Relaxed structures from a DFT study of an O vacancy near the interface of amorphous Al2O3 on amorphous InGaZnO4

They can include metastable forms and reference structures, such as a clean host or a free molecule. Learned potentials proposed many of the starting structures, and made any amorphous part.

A reaction's end (Al52Ga20HIn20O157Zn20, charge +1), relaxed in r2SCAN:
270
Lattice="11 0 0 0 11 0 0 0 25.6374" pbc="T T T"
O 7.591 9.488 0.213
O 0.292 9.916 0.239
Ga 8.316 3.76 0.316
In 2.591 3.946 0.494
Zn 6.969 0.259 0.69
Zn 3.565 0.537 0.669
O 5.717 7.192 0.658
Ga 5.706 5.303 1.077
O 8.98 5.336 1.102
In 3.587 7.514 1.081
O 1.401 7.72 1.139
In 9.422 9.09 1.053
O 5.858 3.23 1.17
In 10.962 6.145 1.18
O 3.851 5.385 1.321
O 3.092 2.197 1.641
O 9.097 2.668 1.61
Zn 0.001 2.891 1.638
O 3.344 9.816 1.596
O 0.418 0.966 1.74
Zn 1.467 9.644 1.849
O 0.938 4.469 2.189
O 5.823 0.289 2.349
O 9.632 7.552 2.545
O 8.786 10.613 2.451
Ga 5.787 2.123 2.57
O 6.39 5.559 2.872
Zn 8.444 5.819 2.956
Ga 10.359 0.313 3.08
O 4.285 7.698 3.096
Ga 2.83 2.026 3.436
Zn 8.844 2.888 3.506
O 0.384 9.732 3.498
In 4.264 9.883 3.491
O 1.02 6.712 3.718
O 7.15 2.101 3.82
O 4.582 2.691 3.889
Zn 4.963 4.704 3.965
Ga 1.32 4.868 3.985
Ga 10.714 7.99 3.989
In 7.361 10.927 4.117
O 2.901 0.365 4.168
O 9.337 4.559 4.27
Zn 2.844 7.122 4.253
In 6.02 7.323 4.296
O 1.622 3.001 4.377
O 10.09 1.472 4.485
O 6.013 9.391 4.469
O 3.185 5.194 4.583
O 7.912 6.9 5.016
Zn 1.582 10.204 5.03
O 2.923 8.832 5.125
Ga 5.696 2.433 5.497
O 6.142 4.243 5.537
O 8.736 10.058 5.476
Zn 0.106 2.951 5.672
O 10.633 8.133 5.796
O 6.579 0.91 5.937
O 0.826 4.903 5.91
In 8.252 4.989 5.97
O 5.049 6.825 6.133
In 2.77 4.052 6.402
In 9.73 0.551 6.472
O 4.124 2.334 6.596
In 8.632 8.241 6.594
Zn 0.248 6.521 6.745
O 0.79 10.753 6.723
In 3.83 8.27 6.921
O 9.704 2.621 7.043
Zn 2.7 0.937 7.077
O 1.469 2.529 7.193
O 4.135 10.392 7.284
Zn 5.621 5.362 7.352
O 9.364 6.309 7.407
O 1.702 7.664 7.621
In 6.314 10.837 7.652
O 7.405 4.412 7.8
O 7.006 8.844 7.807
Ga 0.759 9.274 7.861
O 8.396 0.412 8.143
O 3.974 4.497 8.073
In 8.065 2.546 8.527
Ga 4.366 2.687 8.566
O 10.073 9.052 8.641
O 6.04 1.851 8.664
In 0.209 3.034 8.816
Zn 8.508 5.502 9.04
O 4.153 8.312 9.025
O 3.274 1.151 9.101
O 5.897 6.084 9.249
Ga 3.806 10.21 9.162
O 1.902 9.764 9.306
O 10.894 1.127 9.618
Zn 2.205 7.614 9.601
In 6.253 8.108 9.605
O 9.406 3.804 9.669
O 5.584 10.368 9.906
O 1.656 3.894 10.019
In 9.316 10.89 9.977
Zn 1.603 0.497 10.129
Ga 9.943 7.898 10.147
O 8.26 7.082 10.225
Ga 4.634 5.255 10.289
O 4.503 3.377 10.409
O 0.443 6.923 10.406
Zn 6.091 1.324 10.575
O 8.044 1.485 10.6
O 3.161 6.377 10.743
Ga 2.821 3 11.212
O 9.741 9.361 11.337
In 1.154 5.314 11.609
O 2.143 1.379 11.716
O 3.257 9.258 11.734
In 9.174 2.8 11.766
O 5.416 5.931 11.978
Zn 7.508 6.266 11.962
Ga 4.175 7.457 11.976
Zn 4.878 10.301 11.982
O 5.8 8.539 12.094
O 5.231 1.126 12.272
O 10.957 3.62 12.276
O 8.141 4.546 12.396
O 2.801 4.242 12.546
O 10.07 1.043 12.935
Ga 0.903 1.253 13.076
Ga 9.791 8.859 13.121
O 8.283 7.728 13.228
Ga 2.278 9.09 13.316
Zn 4.339 4.879 13.418
O 3.219 7.326 13.513
O 0.517 8.278 13.49
Ga 5.925 2.007 13.687
O 7.762 2.217 13.697
O 0.513 5.618 13.652
Ga 6.658 8.441 13.79
O 1.556 10.734 13.894
O 5.849 3.826 14.012
Al 7.745 4.065 14.041
Al 0.075 3.969 14.058
O 6.871 10.17 14.349
O 1.038 2.517 14.358
Al 0.642 6.962 14.701
O 9.423 9.835 14.738
H 8.412 9.899 14.687
In 9.218 1.206 14.938
O 9.451 3.732 14.862
O 7.491 5.571 15.034
O 3.183 9.242 15.073
O 5.738 7.602 15.231
O 4.147 5.696 15.342
Al 3.667 7.508 15.321
O 5.395 1.425 15.398
Al 2.02 10.456 15.614
O 10.247 7.214 15.736
O 3.117 3.408 15.841
Al 5.846 5.669 15.818
O 2.002 6.78 15.761
Al 6.346 10.987 15.81
Al 1.464 2.528 16.096
O 0.703 4.283 16.097
Al 2.493 5.056 16.099
Al 8.646 6.49 16.074
O 2.311 1.004 16.308
O 0.561 9.664 16.345
Al 4.641 2.758 16.406
O 8.205 8.239 16.408
Al 9.919 8.903 16.362
O 10.632 1.91 16.558
Al 9.907 3.618 16.691
O 5.791 4.087 16.766
O 5.586 9.753 16.798
Al 6.518 8.191 16.931
O 8.125 2.81 17.238
O 8.961 5.141 17.2
O 3.998 7.673 17.3
O 6.682 6.367 17.357
Al 7.317 4.321 17.627
Al 7.969 1.155 17.734
O 2.81 10.183 17.703
O 4.358 1.936 17.922
O 2.568 5.219 17.87
Al 4.254 9.312 17.863
Al 1.101 9.608 18.049
Al 2.702 1.072 18.145
O 1.612 2.594 18.077
Al 2.769 6.885 18.346
O 10.171 9.084 18.385
O 10.368 3.527 18.523
O 6.548 0.521 18.582
Al 10.937 1.795 18.603
O 1.403 7.971 18.562
O 9.37 0.795 18.724
Al 1.202 4.311 18.657
O 6.751 8.477 18.712
O 0.905 0.197 18.814
O 0.158 5.757 18.87
Al 9.496 5.054 19.219
Al 7.234 6.773 19.154
O 7.506 4.753 19.334
O 8.98 6.852 19.318
Al 10.738 7.43 19.256
Al 5.174 1.521 19.461
O 4.589 9.347 19.643
Al 9.515 10.279 19.607
Al 6.42 9.943 19.793
O 3.392 0.901 19.883
O 3.48 6.751 19.961
O 0.477 1.91 20.43
O 6.035 2.807 20.445
O 1.894 4.256 20.362
O 5.974 6.385 20.353
O 8.041 10.146 20.484
Al 1.004 0.197 20.699
O 5.638 0.356 20.839
Al 6.181 4.625 20.798
Al 4.874 7.762 20.758
O 2.11 9.766 20.837
O 9.803 4.729 20.945
Al 3.794 10.483 20.939
O 0.146 7.489 20.981
O 10.492 10.319 21.032
Al 2.976 5.479 21.074
Al 1.308 2.997 21.478
O 6.237 8.78 21.454
O 4.404 4.567 21.635
Al 6.638 1.665 21.82
Al 0.086 5.796 21.818
Al 1.7 8.182 21.771
O 3.643 8.251 22.017
Al 7.627 9.619 22.128
O 1.849 6.29 22.168
O 8.302 2.347 22.253
O 7.219 4.859 22.305
Al 8.908 4.206 22.396
O 1.016 0.464 22.512
O 2.707 2.455 22.496
O 0.447 3.974 22.643
O 3.907 10.95 22.74
Al 10.634 10.235 22.849
Al 4.162 3.363 22.915
O 7.011 0.102 22.993
O 9.093 9.081 22.981
O 5.635 2.398 23.12
O 9.812 5.952 23.09
Al 2.488 0.848 23.293
O 0.793 8.86 23.27
O 5.049 6.439 23.598
Al 4.165 7.907 23.645
Al 6.604 5.762 23.712
Al 5.378 10.833 23.744
Al 9.299 7.469 23.769
Al 8.737 1.734 23.878
O 10.027 0.534 24.174
O 9.335 3.553 24.215
O 7.6 7.173 24.195
Al 0.122 3.94 24.34
O 5.377 9.127 24.251
O 4.079 3.476 24.682
O 2.845 8.047 24.772
O 2.166 0.528 24.953
Al 5.734 2.647 25.019
Al 1.061 8.398 25.015
O 6.714 4.612 25.1
O 5.218 0.814 25.229
O 7.525 1.956 25.179
O 1.012 5.155 25.225
O 10.285 7.668 25.234
Al 6.575 8.227 25.204
O 0.608 2.577 25.347
Al 0.462 0.744 25.499

A reaction's end (Al52Ga20HIn20O157Zn20, charge +1), relaxed in r2SCAN:
270
Lattice="11 0 0 0 11 0 0 0 25.6374" pbc="T T T"
O 7.569 9.476 0.22
O 0.272 9.907 0.229
Ga 8.287 3.748 0.308
In 2.562 3.943 0.493
O 5.679 7.175 0.625
Zn 6.944 0.248 0.692
Zn 3.537 0.539 0.676
Ga 5.68 5.295 1.071
O 8.947 5.332 1.08
In 3.56 7.507 1.083
O 1.379 7.713 1.133
In 9.405 9.083 1.05
O 5.841 3.228 1.17
In 10.935 6.135 1.171
O 3.827 5.378 1.317
O 3.073 2.2 1.644
O 9.079 2.666 1.605
Zn 10.984 2.888 1.64
O 3.328 9.813 1.594
O 0.395 0.961 1.733
Zn 1.451 9.639 1.841
O 0.916 4.474 2.187
O 5.812 0.289 2.356
O 8.773 10.603 2.448
O 9.633 7.539 2.535
Ga 5.78 2.122 2.573
O 6.376 5.564 2.856
Zn 8.427 5.815 2.941
Ga 10.348 0.301 3.077
O 4.274 7.701 3.091
Ga 2.826 2.029 3.441
Zn 8.842 2.885 3.505
O 0.383 9.73 3.497
In 4.248 9.885 3.491
O 1.037 6.721 3.725
O 7.145 2.102 3.821
O 4.579 2.69 3.892
Zn 4.965 4.702 3.961
Ga 1.323 4.878 3.982
Ga 10.716 7.985 3.977
In 7.349 10.926 4.118
O 2.887 0.368 4.169
O 9.341 4.564 4.249
Zn 2.856 7.129 4.289
In 6.009 7.329 4.288
O 1.615 3.014 4.365
O 10.091 1.472 4.473
O 5.999 9.395 4.471
O 3.191 5.196 4.579
O 7.905 6.906 4.993
Zn 1.575 10.201 5.046
O 2.937 8.847 5.139
Ga 5.712 2.442 5.497
O 6.155 4.254 5.52
O 8.738 10.061 5.457
Zn 0.125 2.952 5.665
O 10.63 8.139 5.781
O 6.584 0.912 5.945
O 0.841 4.915 5.921
In 8.263 5.002 5.95
O 5.039 6.85 6.129
In 2.787 4.073 6.407
In 9.739 0.549 6.452
O 4.146 2.36 6.604
In 8.628 8.243 6.57
Zn 0.266 6.549 6.74
O 0.787 10.759 6.739
In 3.863 8.32 6.943
O 9.73 2.623 7.025
Zn 2.744 0.95 7.104
O 1.499 2.522 7.178
Zn 5.643 5.407 7.347
O 4.125 10.427 7.325
O 9.374 6.323 7.384
O 1.719 7.705 7.622
In 6.335 10.842 7.671
O 7.415 4.433 7.779
O 7.029 8.838 7.806
Ga 0.788 9.312 7.908
O 8.427 0.426 8.13
O 4.003 4.537 8.06
In 8.078 2.559 8.488
Ga 4.408 2.728 8.561
O 6.071 1.884 8.656
O 10.106 9.082 8.685
In 0.246 3.052 8.79
Zn 8.505 5.538 9.012
O 4.181 8.351 9.055
O 3.311 1.196 9.152
O 5.943 6.134 9.242
Ga 3.857 10.25 9.236
O 1.934 9.797 9.355
O 9.423 3.821 9.609
Zn 2.251 7.641 9.579
O 10.901 1.188 9.689
In 6.298 8.165 9.656
O 5.679 10.406 9.837
O 1.722 3.913 9.962
In 9.34 10.895 9.962
Zn 1.617 0.53 10.155
O 8.319 7.073 10.246
Ga 9.981 7.921 10.192
Ga 4.689 5.294 10.28
O 4.554 3.423 10.387
O 0.5 6.963 10.398
Zn 6.102 1.295 10.564
O 8.059 1.479 10.6
O 3.211 6.427 10.745
Ga 2.876 2.998 11.161
O 9.744 9.389 11.364
In 9.249 2.83 11.621
In 1.278 5.37 11.553
O 2.164 1.414 11.741
O 3.403 9.382 11.824
Zn 7.531 6.244 11.949
O 5.453 5.946 11.97
Ga 4.239 7.526 11.96
O 5.913 8.504 11.983
O 10.996 3.703 12.126
O 5.265 1.225 12.278
O 8.156 4.482 12.359
Zn 5.053 10.331 12.365
O 2.844 4.236 12.5
O 10.097 1.161 12.905
Ga 0.941 1.3 13.104
O 8.326 7.706 13.241
Ga 9.798 8.927 13.164
Ga 2.303 9.14 13.314
Zn 4.353 4.915 13.366
O 0.562 8.287 13.442
O 3.27 7.361 13.492
O 0.657 5.602 13.642
Ga 5.921 2.078 13.722
Ga 6.723 8.429 13.773
Al 0.043 3.997 13.859
O 1.531 10.769 13.931
O 7.753 2.235 14.041
O 5.879 3.893 13.971
Al 7.8 4.084 14.029
O 6.351 10.199 14.091
O 1.036 2.634 14.35
Al 0.69 6.978 14.652
O 9.469 9.864 14.711
O 9.536 3.956 14.821
In 9.257 0.973 14.891
O 7.475 5.583 14.995
O 3.158 9.251 15.088
O 5.754 7.58 15.212
O 4.129 5.696 15.312
Al 3.673 7.52 15.307
O 5.343 1.453 15.423
Al 5.83 5.652 15.745
O 10.26 7.191 15.651
Al 1.979 10.436 15.657
Al 6.233 10.927 15.688
O 2.011 6.789 15.76
O 3.083 3.407 15.862
Al 8.684 6.447 15.992
Al 1.438 2.538 16.1
Al 2.521 5.078 16.113
Al 9.881 8.906 16.198
O 2.251 1.001 16.328
H 7.352 2.552 16.329
O 10.527 1.931 16.442
O 0.756 4.299 16.372
O 8.2 8.164 16.39
O 0.532 9.63 16.38
Al 4.57 2.734 16.457
Al 10.028 3.709 16.611
O 5.748 4.07 16.712
O 5.575 9.717 16.771
Al 6.508 8.147 16.928
O 8.88 5.065 17.137
O 7.789 2.671 17.193
O 4.012 7.674 17.295
O 6.623 6.304 17.379
Al 7.216 4.418 17.635
Al 7.853 0.924 17.725
O 2.768 10.158 17.713
O 2.652 5.226 17.887
Al 4.242 9.318 17.859
O 4.287 1.921 17.975
O 1.524 2.552 18.106
Al 1.04 9.553 18.09
Al 2.623 1.031 18.182
Al 2.807 6.89 18.361
O 10.161 3.432 18.473
Al 1.225 4.319 18.546
O 10.174 9.032 18.466
O 6.443 0.431 18.645
Al 10.852 1.778 18.644
O 1.393 7.905 18.561
O 9.3 0.73 18.689
O 6.745 8.455 18.707
O 0.852 0.179 18.82
O 0.099 5.676 18.821
Al 9.454 4.969 19.239
Al 7.213 6.768 19.168
Al 10.71 7.365 19.237
O 7.475 4.677 19.344
O 8.951 6.771 19.31
Al 5.1 1.464 19.513
O 4.562 9.307 19.646
Al 9.485 10.228 19.63
Al 6.375 9.905 19.827
O 3.325 0.836 19.921
O 3.477 6.74 19.989
O 1.86 4.247 20.316
O 0.409 1.893 20.447
O 5.96 6.349 20.353
O 5.986 2.761 20.459
O 8.004 10.129 20.501
Al 0.966 0.179 20.71
Al 6.143 4.582 20.803
Al 4.861 7.724 20.782
O 2.035 9.716 20.814
O 5.58 0.312 20.897
O 9.783 4.671 20.959
O 0.112 7.423 20.966
Al 3.734 10.392 20.982
Al 2.946 5.449 21.062
O 10.445 10.322 21.058
Al 1.281 2.997 21.448
O 6.228 8.738 21.459
O 4.372 4.535 21.625
Al 6.599 1.63 21.831
Al 0.067 5.756 21.83
Al 1.65 8.15 21.761
O 3.624 8.309 22.005
Al 7.6 9.6 22.148
O 1.843 6.281 22.163
O 8.26 2.323 22.252
O 7.181 4.835 22.303
Al 8.861 4.176 22.401
O 0.997 0.432 22.518
O 2.674 2.439 22.475
O 0.468 3.982 22.641
O 3.859 10.927 22.77
Al 4.127 3.338 22.912
Al 10.605 10.218 22.863
O 6.991 0.084 23.016
O 9.066 9.062 22.994
O 5.597 2.368 23.128
O 9.784 5.929 23.09
Al 2.456 0.847 23.301
O 0.757 8.827 23.263
O 5.019 6.454 23.523
Al 4.138 7.922 23.635
Al 6.563 5.758 23.698
Al 9.274 7.446 23.772
Al 5.344 10.835 23.753
Al 8.704 1.712 23.875
O 10 0.522 24.176
O 9.314 3.534 24.196
O 7.57 7.159 24.188
O 5.358 9.125 24.25
Al 0.1 3.934 24.332
O 4.045 3.466 24.677
O 2.822 8.041 24.766
O 2.138 0.535 24.962
Al 5.706 2.644 25.022
Al 1.038 8.383 25.011
O 6.673 4.601 25.081
O 5.195 0.81 25.243
O 7.5 1.953 25.18
O 0.986 5.152 25.218
O 10.259 7.655 25.234
Al 6.554 8.221 25.2
O 0.579 2.575 25.344
Al 0.434 0.74 25.501

A reaction's end (Al52Ga20HIn20O157Zn20, charge +1), relaxed in r2SCAN:
270
Lattice="11 0 0 0 11 0 0 0 25.6374" pbc="T T T"
O 7.567 9.476 0.221
O 0.262 9.906 0.238
Ga 8.281 3.749 0.319
In 2.56 3.945 0.504
O 5.682 7.181 0.638
Zn 6.928 0.244 0.683
Zn 3.527 0.537 0.676
Ga 5.681 5.299 1.075
O 8.952 5.331 1.085
In 3.561 7.512 1.088
O 1.376 7.713 1.131
In 9.4 9.079 1.062
O 5.843 3.225 1.173
In 10.937 6.134 1.164
O 3.827 5.383 1.319
O 3.069 2.194 1.647
O 9.07 2.664 1.614
Zn 10.978 2.884 1.647
O 3.327 9.814 1.603
O 0.39 0.959 1.743
Zn 1.45 9.635 1.844
O 0.919 4.471 2.181
O 5.817 0.283 2.354
O 9.642 7.533 2.539
O 8.788 10.587 2.478
Ga 5.793 2.114 2.572
O 6.388 5.563 2.858
Zn 8.439 5.808 2.948
Ga 10.362 0.294 3.101
O 4.292 7.705 3.094
Ga 2.844 2.023 3.448
Zn 8.853 2.876 3.52
O 0.398 9.723 3.507
In 4.263 9.885 3.497
O 1.056 6.718 3.717
O 7.153 2.092 3.827
O 4.596 2.688 3.89
Zn 4.989 4.697 3.97
Ga 1.334 4.877 3.977
Ga 10.73 7.974 3.979
In 7.377 10.921 4.143
O 2.905 0.367 4.195
O 9.355 4.558 4.254
Zn 2.874 7.124 4.287
In 6.03 7.329 4.293
O 1.626 3.013 4.356
O 10.099 1.463 4.498
O 6.018 9.396 4.474
O 3.209 5.192 4.568
O 7.925 6.907 5.004
O 2.955 8.836 5.147
Zn 1.587 10.18 5.056
Ga 5.75 2.435 5.492
O 6.188 4.25 5.524
O 8.759 10.069 5.503
Zn 0.141 2.943 5.659
O 10.652 8.13 5.781
O 0.858 4.915 5.918
O 6.633 0.917 5.967
In 8.29 5.003 5.963
O 5.061 6.835 6.13
In 2.813 4.07 6.389
In 9.768 0.547 6.511
O 4.176 2.358 6.581
In 8.658 8.241 6.59
Zn 0.293 6.549 6.751
O 0.818 10.75 6.75
In 3.884 8.302 6.948
O 9.748 2.64 7.036
Zn 2.788 0.941 7.061
O 1.529 2.528 7.166
O 4.183 10.406 7.313
Zn 5.666 5.399 7.356
O 9.396 6.325 7.397
O 1.739 7.695 7.644
In 6.384 10.84 7.69
O 7.439 4.438 7.795
O 7.052 8.83 7.824
Ga 0.812 9.309 7.934
O 4.02 4.529 8.049
O 8.462 0.427 8.196
In 8.109 2.571 8.512
Ga 4.434 2.727 8.542
O 6.094 1.887 8.655
O 10.14 9.085 8.717
In 0.273 3.096 8.761
Zn 8.51 5.566 9.028
O 3.352 1.194 9.087
O 4.208 8.332 9.057
Ga 3.887 10.233 9.214
O 5.978 6.126 9.261
O 1.978 9.803 9.353
O 10.948 1.199 9.584
O 9.473 3.871 9.623
Zn 2.272 7.622 9.605
In 6.322 8.16 9.671
O 5.687 10.402 9.871
Zn 1.668 0.589 10.047
O 1.698 3.943 10.009
In 9.389 10.975 10.076
Ga 10 7.943 10.226
Ga 4.729 5.296 10.306
O 8.336 7.083 10.287
O 4.571 3.431 10.387
O 0.52 6.984 10.458
Zn 6.125 1.327 10.562
O 8.077 1.58 10.598
O 3.232 6.393 10.76
Ga 2.899 3.055 11.166
O 9.715 9.399 11.397
In 9.284 2.931 11.624
In 1.239 5.365 11.63
O 2.274 1.413 11.658
O 3.392 9.322 11.801
O 5.466 5.92 12.017
Zn 7.567 6.278 12.014
Ga 4.238 7.486 11.986
O 5.908 8.481 12.006
O 5.269 1.19 12.255
O 0.038 3.673 12.286
Zn 5.032 10.308 12.254
O 8.156 4.512 12.415
O 10.184 1.042 12.607
O 2.834 4.221 12.571
Ga 1.007 1.276 12.941
Ga 9.771 9.021 13.218
O 8.323 7.777 13.305
Ga 2.293 9.104 13.294
Zn 4.405 4.842 13.396
O 3.23 7.344 13.497
O 0.514 8.332 13.496
Ga 5.983 1.966 13.712
O 0.562 5.648 13.665
Ga 6.691 8.451 13.8
O 7.824 2.11 13.9
O 1.565 10.766 13.857
O 5.908 3.778 13.993
Al 0.093 4.01 14.077
Al 7.771 4.016 14.065
O 6.299 10.211 14.119
O 0.862 2.404 14.362
In 9.569 1.179 14.649
Al 0.627 7.012 14.693
O 9.46 3.775 14.838
O 9.457 10.04 14.757
O 7.468 5.56 15.025
O 3.152 9.241 15.087
O 5.723 7.599 15.23
O 4.128 5.679 15.313
Al 3.645 7.501 15.308
O 5.316 1.448 15.417
Al 1.969 10.443 15.591
O 10.207 7.251 15.7
Al 6.058 10.898 15.695
O 3.062 3.383 15.802
Al 5.825 5.682 15.806
O 1.982 6.776 15.756
O 0.676 4.241 16.042
Al 1.422 2.501 16.084
Al 2.463 5.045 16.063
Al 8.621 6.501 16.056
Al 9.856 8.983 16.222
H 7.646 0.278 16.339
O 2.264 0.979 16.308
O 0.539 9.65 16.346
Al 4.578 2.765 16.429
O 8.159 8.269 16.363
O 10.516 1.847 16.501
Al 9.82 3.567 16.657
O 5.728 4.1 16.765
O 5.514 9.721 16.83
Al 6.493 8.187 16.942
O 8.023 2.757 17.193
O 8.911 5.111 17.17
O 3.96 7.636 17.302
O 6.662 6.368 17.352
Al 7.267 4.305 17.604
O 2.761 10.166 17.739
Al 7.827 1.166 17.839
O 2.519 5.18 17.843
O 4.278 1.946 17.95
Al 4.185 9.268 17.892
O 1.526 2.563 18.047
Al 1.037 9.576 18.054
Al 2.635 1.038 18.152
Al 2.725 6.845 18.332
O 10.143 9.074 18.414
O 10.287 3.483 18.482
O 1.364 7.933 18.547
O 6.433 0.503 18.64
Al 10.864 1.762 18.614
Al 1.156 4.282 18.643
O 9.286 0.757 18.702
O 6.722 8.472 18.72
O 0.841 0.182 18.809
O 0.107 5.718 18.85
Al 7.193 6.759 19.148
Al 9.443 5.024 19.202
Al 10.693 7.407 19.231
O 7.463 4.715 19.316
O 8.937 6.82 19.295
Al 5.079 1.501 19.501
Al 9.461 10.246 19.616
O 4.539 9.313 19.661
Al 6.354 9.925 19.823
O 3.311 0.874 19.905
O 3.439 6.716 19.951
O 1.853 4.221 20.344
O 5.935 6.359 20.341
O 0.416 1.898 20.422
O 5.987 2.778 20.453
O 7.982 10.152 20.497
Al 0.956 0.181 20.697
Al 6.138 4.599 20.794
Al 4.831 7.728 20.765
O 2.045 9.737 20.83
O 5.551 0.33 20.882
O 9.757 4.701 20.929
O 0.096 7.463 20.962
O 10.436 10.322 21.04
Al 3.732 10.443 20.964
Al 2.929 5.449 21.064
Al 1.26 2.974 21.476
O 6.2 8.751 21.457
O 4.359 4.544 21.628
Al 6.589 1.64 21.834
Al 0.035 5.777 21.804
Al 1.645 8.159 21.763
O 3.596 8.243 22.01
Al 7.581 9.603 22.14
O 1.801 6.268 22.15
O 8.256 2.328 22.252
O 7.178 4.842 22.296
Al 8.867 4.188 22.392
O 0.977 0.458 22.506
O 2.662 2.447 22.5
O 0.4 3.958 22.633
O 3.844 10.923 22.763
Al 4.119 3.352 22.923
Al 10.591 10.227 22.854
O 6.965 0.086 23.002
O 9.053 9.069 22.982
O 5.59 2.383 23.127
O 9.765 5.939 23.075
Al 2.44 0.842 23.303
O 0.751 8.845 23.263
O 5.013 6.431 23.561
Al 4.131 7.9 23.64
Al 6.566 5.752 23.703
Al 5.328 10.824 23.75
Al 9.264 7.455 23.767
Al 8.703 1.726 23.88
O 9.99 0.523 24.175
O 9.298 3.541 24.208
O 7.563 7.162 24.187
O 5.348 9.116 24.246
Al 0.087 3.925 24.336
O 4.042 3.469 24.688
O 2.815 8.041 24.768
O 2.124 0.522 24.962
Al 5.701 2.642 25.024
Al 1.03 8.389 25.011
O 6.676 4.601 25.089
O 5.18 0.806 25.235
O 7.491 1.945 25.18
O 0.984 5.143 25.209
O 10.255 7.657 25.227
Al 6.549 8.221 25.202
O 0.566 2.567 25.348
Al 0.422 0.736 25.509
